Relaxed structures from a DFT study of gaseous SiCl(NHMe); name: chloro(methylamido)silicon

They can include metastable forms and fragments. An ion may have rearranged or come apart. Learned potentials proposed many of the starting structures.

The neutral form of SiCl(NHMe) (1 C, 1 Cl, 4 H, 1 N and 1 Si atoms, singlet), relaxed in ωB97X-D3(BJ):
8
pbc="F F F"
Si -1.131 0.957 1.057
Cl -3.032 1.04 0.157
C 1.055 -0.362 -0.055
N -0.345 0.034 -0.132
H 1.163 -1.45 -0.046
H 1.488 0.026 0.871
H 1.631 0.041 -0.892
H -0.827 -0.287 -0.96

The cation of SiCl(NHMe) (1 C, 1 Cl, 4 H, 1 N and 1 Si atoms, charge +1, doublet), relaxed in ωB97X-D3(BJ):
8
pbc="F F F"
Si 1.407 -0.036 1.241
Cl 2.854 -0.009 -0.099
C -0.707 0.018 -0.604
N -0.166 -0.018 0.777
H -1.316 -0.87 -0.771
H 0.113 0.033 -1.319
H -1.31 0.917 -0.727
H -0.876 -0.033 1.502

The anion of SiCl(NHMe) (1 C, 1 Cl, 4 H, 1 N and 1 Si atoms, charge -1, doublet), relaxed in ωB97X-D3(BJ):
8
pbc="F F F"
Si -1.581 0.502 1.104
Cl -2.208 1.238 -0.993
C 0.909 -0.048 -0.095
N -0.244 -0.578 0.614
H 1.747 -0.761 -0.095
H 1.246 0.861 0.414
H 0.69 0.229 -1.137
H -0.558 -1.442 0.188
